Relaxed structures from a DFT study of an As vacancy near the interface of Al2O3 on cation-terminated In0.5Ga0.5As(001)

They can include metastable forms and reference structures, such as a clean host or a free molecule. Learned potentials proposed many of the starting structures, and made any amorphous part.

A periodic cell (Al58As47Ga28H2In28O98, charge +1), relaxed in r2SCAN:
261
Lattice="11.849 0 0 0 11.7451 0 0.4268 0.5867 31.418" pbc="T T T"
In 0.572 0.223 0.081
O 7.979 10.722 0.151
In 6.402 0.568 0.282
In 11.35 6.665 0.345
Ga 3.056 3.251 0.411
Ga 8.997 9.35 0.873
Ga 3.101 9.326 0.975
As 10.151 4.717 1.605
As 4.546 4.873 1.583
As 1.667 7.548 1.796
As 7.616 7.516 1.772
As 1.741 1.763 1.874
As 10.659 10.782 1.902
As 4.688 10.905 1.914
In 0.072 3.417 3.02
Ga 3.13 6.186 3.246
Ga 9.096 6.17 3.236
In 6.067 9.08 3.208
Ga 3.103 0.382 3.36
In 5.783 3.564 3.419
In 0.213 9.102 3.354
Ga 9.474 11.802 3.683
As 1.761 4.67 4.655
As 7.717 4.693 4.719
As 4.452 7.685 4.722
As 7.701 10.516 4.739
As 4.497 1.796 4.806
As 10.47 1.948 4.755
As 10.395 7.647 4.759
As 1.805 10.59 4.794
In 6.131 0.292 6.22
In 0.185 0.351 6.206
Ga 3.091 3.277 6.221
In 0.19 6.161 6.158
In 6.076 6.193 6.168
Ga 3.124 9.122 6.249
Ga 9.014 3.238 6.267
Ga 9.062 9.082 6.251
As 1.756 1.803 7.695
As 7.674 1.77 7.712
As 4.471 4.738 7.652
As 10.414 4.721 7.658
As 1.742 7.647 7.667
As 7.658 7.641 7.677
As 4.499 10.588 7.679
As 10.41 10.608 7.652
Ga 3.117 0.307 9.135
In 6.049 3.261 9.14
Ga 3.102 6.182 9.121
Ga 9.043 6.175 9.12
In 0.124 9.11 9.126
Ga 9.049 0.29 9.152
In 11.972 3.243 9.162
In 6.055 9.102 9.164
As 4.462 1.782 10.597
As 10.394 1.751 10.624
As 1.722 4.745 10.585
As 7.67 4.73 10.585
As 4.465 7.603 10.608
As 10.393 7.623 10.6
As 1.714 10.591 10.573
As 7.673 10.567 10.599
Ga 3.072 3.265 12.021
Ga 9.026 3.26 12.044
Ga 3.043 9.07 11.994
In 6.097 0.331 12.05
In 11.982 0.275 12.11
In 6.087 6.17 12.108
In 11.983 6.172 12.112
Ga 9.005 9.066 12.055
As 4.434 10.535 13.366
As 7.662 1.843 13.512
As 1.692 1.856 13.5
As 4.449 4.683 13.511
As 10.348 10.509 13.519
As 10.393 4.674 13.565
As 7.688 7.619 13.598
As 1.7 7.679 13.571
Ga 3.106 0.298 14.747
Ga 9.016 0.315 14.9
Ga 3.08 6.149 14.947
In 6.007 9.159 14.911
In 5.992 3.214 15.032
In 11.953 3.239 15.122
Ga 9.046 6.093 15.08
In 11.825 9.007 15.088
As 1.638 10.723 16.194
As 4.512 1.492 16.34
As 7.478 10.79 16.308
As 4.515 7.586 16.394
As 10.384 1.603 16.502
As 7.675 4.562 16.535
As 1.789 4.737 16.493
As 10.396 7.457 16.7
Ga 2.91 9.076 17.411
Ga 8.76 9.127 17.496
Ga 3.072 2.927 17.624
In 6.431 6.451 17.793
In 0.444 0.49 17.995
Ga 8.893 2.839 18.011
O 1.528 8.03 18.143
In 6.092 0.408 18.276
In 0.514 6.203 18.31
O 7.383 8.175 18.388
O 1.619 2.137 18.575
O 7.856 1.517 18.922
O 4.343 3.352 18.936
H 9.659 3.712 19.039
O 2.806 10.054 19.085
O 8.739 10.185 19.117
O 3.345 6.03 19.504
O 4.344 0.72 19.595
Al 1.351 9.014 19.578
O 5.724 10.263 19.665
O 0.714 4.624 19.763
Al 4.571 4.861 19.779
O 6.063 5.849 19.784
Al 7.217 9.312 19.752
O 11.492 9.34 19.82
O 11.672 11.761 19.924
Al 1.151 2.96 20.064
Al 10.19 10.646 20.106
Al 4.043 10.808 20.136
O 11.801 6.968 20.462
Al 4.385 2.27 20.557
Al 8.034 1.492 20.736
O 11.479 2.5 20.845
O 6.289 2.226 20.899
O 2.27 8.346 20.938
Al 3.087 6.83 20.986
O 9.596 0.501 21.098
O 2.609 2.934 21.066
Al 0.457 5.518 21.242
O 7.193 8.227 21.194
Al 11.009 8.346 21.322
O 4.753 4.045 21.369
Al 6.203 6.726 21.351
O 9.596 9.561 21.409
O 8.58 3.108 21.507
Al 11.446 0.819 21.584
O 3.194 10.645 21.795
Al 6.731 3.708 21.907
O 7.366 11.944 21.905
Al 10.307 3.287 21.959
O 2.124 5.673 21.993
O 4.548 6.92 21.97
O 4.317 1.234 22.161
O 10.957 4.92 22.231
O 1.248 0.935 22.37
Al 3.08 4.079 22.412
O 6.926 5.455 22.362
O 9.89 7.397 22.447
Al 8.497 8.564 22.484
O 0.338 9.05 22.509
Al 2.159 9.269 22.464
Al 6.002 1.116 22.576
Al 9 11.494 22.789
Al 2.883 12.143 22.783
O 10.881 11.452 23.012
O 11.006 2.38 23.311
O 6.534 2.717 23.363
Al 10.242 6.032 23.472
O 1.605 3.739 23.558
O 2.911 8.119 23.61
O 4.149 4.731 23.712
O 8.555 9.973 23.665
Al 1.016 2.065 23.772
Al 3.819 6.558 23.769
O 7.635 7.683 23.832
Al 11.793 10.21 23.81
O 8.855 1.163 23.947
Al 7.21 6.003 24.065
O 1.766 10.311 24.083
O 6.176 0.473 24.338
O 2.792 1.275 24.343
O 8.928 5.173 24.254
O 11.71 6.363 24.435
Al 7.352 1.774 24.585
Al 1.15 5.111 24.636
O 5.318 6.82 24.673
Al 10.31 1.689 24.927
Al 2.38 8.945 25.084
Al 8.184 8.932 25.086
O 12.095 1.433 25.229
Al 5.028 4.558 25.238
O 2.567 6.004 25.159
O 10.985 9.535 25.223
O 6.773 4.756 25.258
O 6.355 9.524 25.355
O 9.458 7.552 25.594
Al 8.536 4.136 25.71
Al 11.373 7.74 25.718
Al 5.388 8.151 25.848
Al 6.087 11.207 25.775
Al 3.696 1.381 25.853
O 10.244 3.36 25.891
O 4.559 2.977 26.005
O 7.853 2.502 26.067
O 1.062 4.285 26.22
O 1.211 8.317 26.222
O 3.71 8.7 26.211
O 9.746 0.49 26.279
O 4.575 11.721 26.481
O 8.563 9.688 26.697
Al 10.257 10.483 26.682
Al 0.732 0.975 26.809
O 4.429 5.349 26.823
Al 2.571 5.2 26.874
O 2.401 1.362 27.118
Al 11.527 3.623 27.124
O 11.105 6.486 27.077
Al 9.345 6.63 27.084
O 6.497 7.472 27.095
O 12.087 11.11 27.058
O 6.955 11.994 27.147
O 8.61 5.046 27.261
Al 8.425 1.253 27.385
Al 2.589 8.083 27.596
Al 4.687 3.586 27.767
O 11.585 1.997 27.877
O 1.882 6.466 27.939
Al 7.593 8.841 28.037
Al 5.47 6.344 28.114
O 2.95 3.93 28.217
O 10.786 9.406 28.193
Al 5.502 11.862 28.337
O 5.997 9.738 28.437
O 4.811 1.963 28.454
O 6.022 4.622 28.474
Al 12.09 6.192 28.483
O 8.819 7.456 28.486
O 4.122 7.561 28.46
Al 7.745 4.325 28.644
Al 12.23 10.288 28.581
Al 3.143 1.442 28.744
O 8.298 2.659 28.667
O 12.046 4.43 28.705
O 1.932 9.405 28.751
O 9.283 12.066 28.79
O 3.786 11.573 29.079
Al 10.783 1.156 29.258
Al 1.707 3.794 29.519
Al 9.963 8.463 29.473
Al 5.197 8.55 29.469
O 8.406 9.507 29.529
O 6.19 7.102 29.739
O 11.387 7.158 29.712
O 11.951 11.626 29.735
Al 8.136 11.173 29.832
O 6.567 11.98 29.8
O 1.93 2.048 29.862
Al 2.987 10.289 29.871
O 8.147 4.676 30.355
O 10.45 2.218 30.597
Ga 8.719 2.809 30.62
O 4.194 9.28 30.684
O 2.134 4.69 30.924
H 4.543 2.997 31.008
O 10.475 8.901 31.161
In 7.093 6.245 31.413
O 2.25 10.85 31.351

A periodic cell (Al58As47Ga28H2In28O98, charge +1), relaxed in r2SCAN:
261
Lattice="11.849 0 0 0 11.7451 0 0.4268 0.5867 31.418" pbc="T T T"
In 0.571 0.269 0.042
In 6.57 5.721 0.011
In 11.44 6.77 0.288
O 7.963 10.831 0.26
Ga 3.054 3.289 0.365
In 6.257 0.465 0.582
Ga 8.994 9.397 0.904
Ga 2.961 9.212 0.95
As 4.607 4.726 1.612
As 10.353 4.706 1.581
As 7.62 7.5 1.734
As 1.843 1.666 1.839
As 1.638 7.422 1.831
As 10.688 10.766 1.919
As 4.549 10.656 1.968
In 6.042 2.769 2.706
In 0.138 3.165 3.052
Ga 3.185 6.011 3.226
Ga 8.895 5.991 3.211
In 6.018 8.932 3.243
Ga 3.085 0.231 3.419
In 0.151 8.999 3.354
Ga 9.415 11.699 3.677
As 7.543 4.353 4.475
As 1.738 4.57 4.625
As 4.543 1.73 4.676
As 4.416 7.533 4.731
As 10.33 7.459 4.667
As 7.657 10.402 4.731
As 10.441 1.824 4.755
As 1.744 10.457 4.81
In 6.059 5.934 6.029
Ga 3.121 3.148 6.128
In 0.152 6.052 6.128
In 0.148 0.226 6.223
In 6.067 0.213 6.17
Ga 8.951 3.177 6.165
Ga 9.011 8.92 6.195
Ga 3.096 9.005 6.247
As 1.76 1.706 7.637
As 7.656 1.673 7.645
As 4.448 4.606 7.612
As 10.366 4.611 7.605
As 1.704 7.533 7.644
As 7.598 7.454 7.579
As 10.356 10.462 7.611
As 4.477 10.485 7.65
Ga 3.098 0.212 9.104
Ga 9.012 0.188 9.101
In 6.04 3.148 9.104
In 11.957 3.14 9.1
Ga 3.086 6.072 9.082
Ga 9.012 6.074 9.075
In 6.046 8.968 9.091
In 11.947 9.012 9.106
As 1.692 4.65 10.546
As 1.69 10.506 10.543
As 7.639 10.461 10.547
As 4.441 1.69 10.569
As 10.373 1.657 10.571
As 7.645 4.639 10.553
As 4.443 7.511 10.568
As 10.358 7.526 10.566
In 6.082 0.24 12.017
Ga 3.055 3.186 11.99
Ga 9.014 3.178 12.006
Ga 3.031 8.996 11.964
Ga 8.985 8.988 12.021
In 6.072 6.093 12.078
In 11.967 6.094 12.081
In 11.965 11.95 12.079
As 4.415 10.466 13.35
As 1.675 1.789 13.476
As 7.646 1.769 13.479
As 4.428 4.616 13.484
As 10.374 4.602 13.538
As 1.682 7.613 13.542
As 10.329 10.441 13.486
As 7.667 7.554 13.572
Ga 3.096 11.991 14.736
Ga 3.07 6.096 14.927
In 6.002 9.107 14.898
Ga 9.008 12 14.877
In 5.986 3.158 15.005
In 11.947 3.188 15.104
Ga 9.034 6.038 15.056
In 11.822 8.963 15.065
As 1.622 10.688 16.189
As 4.496 1.458 16.336
As 7.463 10.755 16.294
As 4.503 7.542 16.383
As 10.373 1.554 16.483
As 7.655 4.526 16.518
As 1.773 4.703 16.48
As 10.38 7.422 16.678
Ga 2.909 9.05 17.406
Ga 8.758 9.109 17.49
Ga 3.074 2.915 17.626
In 6.435 6.435 17.79
In 0.45 0.486 17.995
Ga 8.889 2.809 17.985
O 1.522 8.014 18.144
In 6.085 0.399 18.276
In 0.497 6.195 18.291
O 7.38 8.164 18.389
O 1.621 2.136 18.586
O 7.844 1.51 18.917
O 4.338 3.36 18.939
H 9.674 3.68 19.001
O 2.812 10.042 19.074
O 8.745 10.179 19.106
O 3.364 6.053 19.507
O 4.339 0.73 19.601
Al 1.347 9.005 19.574
Al 7.221 9.315 19.746
O 5.727 10.273 19.657
O 0.725 4.645 19.761
Al 4.575 4.87 19.781
O 6.074 5.852 19.791
O 11.495 9.36 19.82
O 11.674 11.781 19.927
Al 1.16 2.979 20.069
Al 10.19 10.666 20.104
Al 4.037 10.815 20.131
O 11.802 6.993 20.466
Al 4.385 2.28 20.567
Al 8.027 1.516 20.735
O 11.482 2.525 20.841
O 6.286 2.251 20.893
O 2.27 8.358 20.941
Al 3.102 6.851 20.989
O 9.592 0.525 21.088
O 2.613 2.966 21.081
Al 0.469 5.546 21.24
O 7.202 8.248 21.196
Al 11.01 8.371 21.329
O 4.758 4.069 21.378
Al 6.211 6.748 21.351
O 9.599 9.584 21.41
O 8.583 3.136 21.496
Al 11.453 0.847 21.581
O 3.191 10.666 21.786
Al 6.726 3.741 21.898
O 7.366 11.979 21.919
Al 10.31 3.316 21.953
O 2.133 5.699 21.992
O 4.56 6.96 21.978
O 4.317 1.245 22.173
O 10.967 4.949 22.228
O 1.254 0.973 22.379
Al 3.091 4.116 22.429
O 6.938 5.488 22.369
O 9.895 7.428 22.464
Al 8.501 8.599 22.498
O 0.34 9.08 22.518
Al 2.159 9.293 22.455
Al 6 1.142 22.595
Al 9.008 11.534 22.79
Al 2.88 12.155 22.805
O 10.89 11.486 22.998
O 11.021 2.423 23.308
O 6.531 2.755 23.351
Al 10.269 6.059 23.475
O 1.623 3.788 23.594
O 2.904 8.154 23.617
O 4.167 4.787 23.72
O 8.568 10.016 23.67
Al 1.028 2.11 23.778
Al 3.837 6.611 23.783
O 7.624 7.74 23.849
Al 11.803 10.258 23.807
O 8.881 1.205 23.939
Al 7.249 6.046 24.064
O 1.783 10.37 24.062
O 8.943 5.232 24.267
O 6.201 0.523 24.368
O 2.803 1.321 24.354
O 11.727 6.405 24.448
Al 7.378 1.829 24.561
Al 1.173 5.16 24.677
O 5.305 6.883 24.719
Al 10.32 1.762 24.931
Al 2.39 9.012 25.079
Al 8.183 9.002 25.105
O 12.104 1.508 25.245
O 2.606 6.037 25.203
O 11.007 9.608 25.238
Al 5.041 4.634 25.258
O 6.785 4.828 25.27
O 6.367 9.608 25.396
O 9.458 7.639 25.607
Al 8.542 4.202 25.742
Al 11.375 7.806 25.715
Al 6.104 11.294 25.836
Al 3.705 1.456 25.867
O 10.258 3.441 25.868
Al 5.395 8.228 25.874
O 7.86 2.56 26.029
O 4.56 3.058 26.031
O 1.224 8.367 26.21
O 3.715 8.801 26.211
O 9.766 0.565 26.292
O 1.068 4.368 26.276
O 4.589 11.814 26.518
O 8.58 9.785 26.712
Al 10.28 10.567 26.697
Al 0.731 1.073 26.838
Al 2.607 5.266 26.918
O 4.492 5.398 26.889
O 2.41 1.444 27.136
Al 11.496 3.717 27.13
O 11.098 6.575 27.085
Al 9.329 6.73 27.105
O 6.526 7.577 27.122
O 12.099 11.201 27.074
O 6.974 12.081 27.227
O 8.629 5.139 27.284
Al 8.47 1.343 27.388
Al 2.595 8.168 27.588
Al 4.747 3.669 27.802
O 11.586 2.108 27.894
O 1.897 6.546 27.964
Al 5.552 6.394 28.127
Al 7.614 8.979 28.07
O 10.799 9.504 28.23
O 2.979 4.009 28.259
O 4.151 7.629 28.42
Al 5.542 11.984 28.428
O 4.84 2.045 28.48
O 8.618 2.735 28.516
O 6.143 4.654 28.533
Al 12.097 6.279 28.469
O 8.82 7.586 28.502
O 6.015 9.856 28.507
Al 12.213 10.43 28.623
Al 7.895 4.274 28.703
O 12.012 4.52 28.744
O 1.921 9.51 28.732
Al 3.168 1.528 28.751
O 9.295 12.13 28.849
O 3.816 11.67 29.143
Al 10.683 1.386 29.282
Al 1.697 3.849 29.522
Al 5.192 8.614 29.454
Al 9.952 8.573 29.493
O 8.409 9.641 29.591
O 6.188 7.17 29.745
O 11.364 7.207 29.714
O 11.871 11.79 29.748
O 1.943 2.112 29.857
Al 2.994 10.355 29.858
Al 8.145 11.324 29.918
O 6.581 12.165 29.944
O 8.371 4.826 30.385
O 10.683 2.463 30.692
O 4.151 9.291 30.666
H 4.481 3.026 30.909
O 2.067 4.717 30.965
Ga 9.878 4.001 31.127
O 10.477 8.946 31.188
O 2.167 10.815 31.326

A periodic cell (Al58As47Ga28H2In28O98, charge +1), relaxed in r2SCAN:
261
Lattice="11.849 0 0 0 11.7451 0 0.4268 0.5867 31.418" pbc="T T T"
In 0.414 0.359 -0.002
In 6.485 5.821 0.127
O 7.951 10.895 0.235
In 11.358 6.765 0.31
Ga 3.058 3.269 0.417
In 6.185 0.502 0.595
Ga 2.864 9.269 0.946
Ga 8.964 9.446 0.906
As 10.271 4.649 1.465
As 4.553 4.761 1.66
As 1.79 1.655 1.83
As 1.584 7.445 1.819
As 7.584 7.578 1.776
As 10.665 10.779 1.936
As 4.495 10.669 1.966
In 6.008 2.811 2.734
In 0.095 3.211 2.986
Ga 3.121 6.04 3.242
Ga 8.887 5.985 3.152
In 5.973 8.976 3.277
Ga 3.039 0.256 3.415
In 0.115 9.005 3.366
Ga 9.386 11.721 3.687
As 7.535 4.376 4.469
As 1.685 4.58 4.62
As 4.506 1.741 4.682
As 10.429 1.854 4.737
As 4.377 7.55 4.742
As 10.295 7.455 4.658
As 7.624 10.435 4.751
As 1.716 10.468 4.813
In 6.036 5.948 6.018
Ga 3.084 3.166 6.119
In 0.119 6.064 6.129
In 0.12 0.246 6.21
In 6.037 0.24 6.184
Ga 8.939 3.187 6.157
Ga 8.981 8.926 6.186
Ga 3.066 9.02 6.254
As 1.736 1.714 7.636
As 7.639 1.692 7.649
As 4.426 4.616 7.604
As 10.344 4.62 7.611
As 1.679 7.54 7.648
As 7.576 7.461 7.579
As 10.335 10.47 7.602
As 4.454 10.496 7.657
Ga 3.076 0.222 9.103
Ga 8.994 0.194 9.094
In 11.938 3.148 9.097
In 6.02 3.163 9.099
Ga 3.068 6.08 9.077
Ga 8.991 6.081 9.075
In 6.027 8.977 9.088
In 11.926 9.024 9.101
As 1.68 4.652 10.547
As 1.675 10.509 10.545
As 7.626 10.464 10.547
As 4.428 1.697 10.569
As 10.359 1.659 10.57
As 7.63 4.644 10.557
As 4.429 7.515 10.568
As 10.345 7.532 10.567
In 6.07 0.244 12.011
Ga 3.044 3.189 11.989
Ga 9.003 3.178 12.003
Ga 3.021 8.998 11.961
Ga 8.974 8.992 12.02
In 6.06 6.099 12.077
In 11.956 6.098 12.075
In 11.952 11.954 12.075
As 4.408 10.466 13.35
As 1.669 1.786 13.477
As 7.641 1.765 13.48
As 4.422 4.615 13.485
As 10.37 4.6 13.538
As 1.677 7.609 13.543
As 10.321 10.442 13.489
As 7.663 7.552 13.575
Ga 3.089 11.986 14.735
Ga 3.069 6.093 14.925
In 5.999 9.106 14.893
Ga 9.006 12.001 14.879
In 5.982 3.155 14.999
In 11.944 3.183 15.1
Ga 9.03 6.032 15.053
In 11.819 8.96 15.058
As 1.618 10.68 16.193
As 4.501 1.447 16.332
As 7.47 10.743 16.298
As 4.507 7.537 16.381
As 10.375 1.551 16.491
As 7.654 4.515 16.519
As 1.78 4.687 16.479
As 10.384 7.414 16.676
Ga 2.913 9.043 17.399
Ga 8.769 9.099 17.493
Ga 3.085 2.9 17.625
In 6.439 6.428 17.786
In 0.449 0.473 18.003
Ga 8.89 2.806 17.988
O 1.542 7.991 18.148
In 6.099 0.386 18.264
In 0.502 6.18 18.276
O 7.392 8.151 18.392
O 1.637 2.116 18.591
O 7.853 1.5 18.93
O 4.352 3.339 18.944
H 9.669 3.679 19.01
O 2.821 10.032 19.074
O 8.754 10.166 19.119
O 3.405 6.041 19.504
O 4.362 0.714 19.606
Al 1.365 8.984 19.574
Al 7.231 9.299 19.746
O 5.739 10.251 19.666
O 0.755 4.635 19.761
Al 4.607 4.851 19.776
O 6.107 5.832 19.798
O 11.511 9.342 19.808
O 11.67 11.767 19.941
Al 1.179 2.966 20.066
Al 10.203 10.644 20.11
Al 4.055 10.797 20.126
O 11.83 6.982 20.471
Al 4.399 2.263 20.567
Al 8.04 1.502 20.743
O 11.496 2.513 20.83
O 6.302 2.235 20.917
O 2.305 8.343 20.937
Al 3.138 6.837 20.983
O 9.601 0.515 21.122
O 2.627 2.946 21.089
Al 0.502 5.534 21.238
O 7.229 8.231 21.2
Al 11.033 8.355 21.322
O 4.78 4.056 21.377
Al 6.24 6.731 21.355
O 9.631 9.559 21.416
O 8.595 3.127 21.499
Al 11.451 0.841 21.591
O 3.217 10.654 21.788
Al 10.325 3.311 21.93
Al 6.743 3.73 21.903
O 7.38 11.978 21.949
O 2.167 5.689 21.991
O 4.591 6.95 21.987
O 4.335 1.239 22.18
O 10.99 4.936 22.217
O 1.258 0.944 22.379
Al 3.115 4.101 22.427
O 6.97 5.469 22.374
Al 2.193 9.279 22.449
O 9.924 7.413 22.481
Al 8.527 8.583 22.495
O 0.372 9.089 22.487
Al 6.019 1.154 22.606
Al 8.997 11.554 22.831
Al 2.895 12.145 22.798
O 10.878 11.498 23.054
O 11.031 2.409 23.286
O 6.546 2.766 23.377
Al 10.299 6.031 23.473
O 1.636 3.78 23.589
O 2.922 8.132 23.621
O 4.186 4.77 23.712
O 8.561 10.004 23.669
Al 1.063 2.097 23.772
Al 3.85 6.586 23.769
O 7.636 7.703 23.845
Al 11.833 10.247 23.781
O 8.849 1.249 23.998
Al 7.31 5.996 24.064
O 1.808 10.356 24.056
O 2.807 1.337 24.336
O 8.986 5.199 24.289
O 6.197 0.538 24.378
O 11.757 6.368 24.449
Al 7.338 1.869 24.637
Al 1.206 5.13 24.696
O 5.308 6.799 24.758
Al 10.362 1.754 24.891
Al 2.4 8.997 25.079
Al 8.173 8.972 25.09
O 12.122 1.518 25.236
O 2.643 6 25.222
O 11.048 9.529 25.181
Al 5.056 4.697 25.27
O 6.828 4.766 25.272
O 6.34 9.555 25.363
O 9.472 7.617 25.608
Al 11.405 7.746 25.702
Al 8.563 4.189 25.798
Al 6.011 11.23 25.772
Al 3.701 1.489 25.857
O 10.244 3.404 25.895
Al 5.388 8.175 25.892
O 4.589 3.082 26.02
O 7.882 2.491 26.204
O 1.238 8.332 26.203
O 3.723 8.781 26.21
O 9.826 12.176 26.21
O 1.072 4.358 26.296
O 4.53 11.794 26.464
Al 10.364 10.455 26.613
O 8.595 9.773 26.671
Al 0.741 1.072 26.832
Al 2.629 5.251 26.948
O 4.531 5.403 26.936
O 12.152 11.173 27.005
O 2.412 1.481 27.12
O 11.105 6.544 27.097
Al 9.339 6.752 27.124
O 6.534 7.578 27.142
Al 8.468 1.022 27.174
Al 11.492 3.735 27.166
O 6.925 11.946 27.162
O 8.629 5.159 27.308
Al 2.592 8.168 27.599
Al 4.805 3.668 27.807
O 11.584 2.109 27.864
O 1.909 6.54 27.972
Al 7.607 9.017 28.057
Al 5.566 6.407 28.182
O 10.815 9.499 28.172
O 3.025 3.996 28.272
O 4.864 2.02 28.434
O 4.146 7.64 28.426
Al 5.506 11.923 28.422
O 6.22 4.646 28.55
Al 12.113 6.285 28.495
O 8.809 7.622 28.513
O 5.989 9.866 28.515
Al 12.204 10.462 28.592
Al 3.176 1.553 28.734
O 1.903 9.521 28.717
O 9.109 0.719 28.819
O 12.059 4.526 28.771
Al 7.998 4.509 28.885
O 9.313 3.32 29.14
O 3.786 11.672 29.105
Al 10.636 1.554 29.288
Al 1.738 3.855 29.543
Al 5.152 8.637 29.478
Al 9.959 8.617 29.477
O 8.467 9.782 29.482
O 11.373 7.259 29.698
O 11.749 11.809 29.665
O 1.949 2.112 29.84
O 6.163 7.212 29.78
Al 2.944 10.389 29.858
Al 8.116 11.423 29.911
O 6.528 12.186 29.926
O 8.24 5.079 30.569
O 4.1 9.331 30.668
O 10.929 2.334 30.868
Ga 9.872 3.906 30.866
H 4.507 3.005 30.968
O 2.114 4.722 30.974
O 10.415 8.964 31.181
O 2.09 10.876 31.296
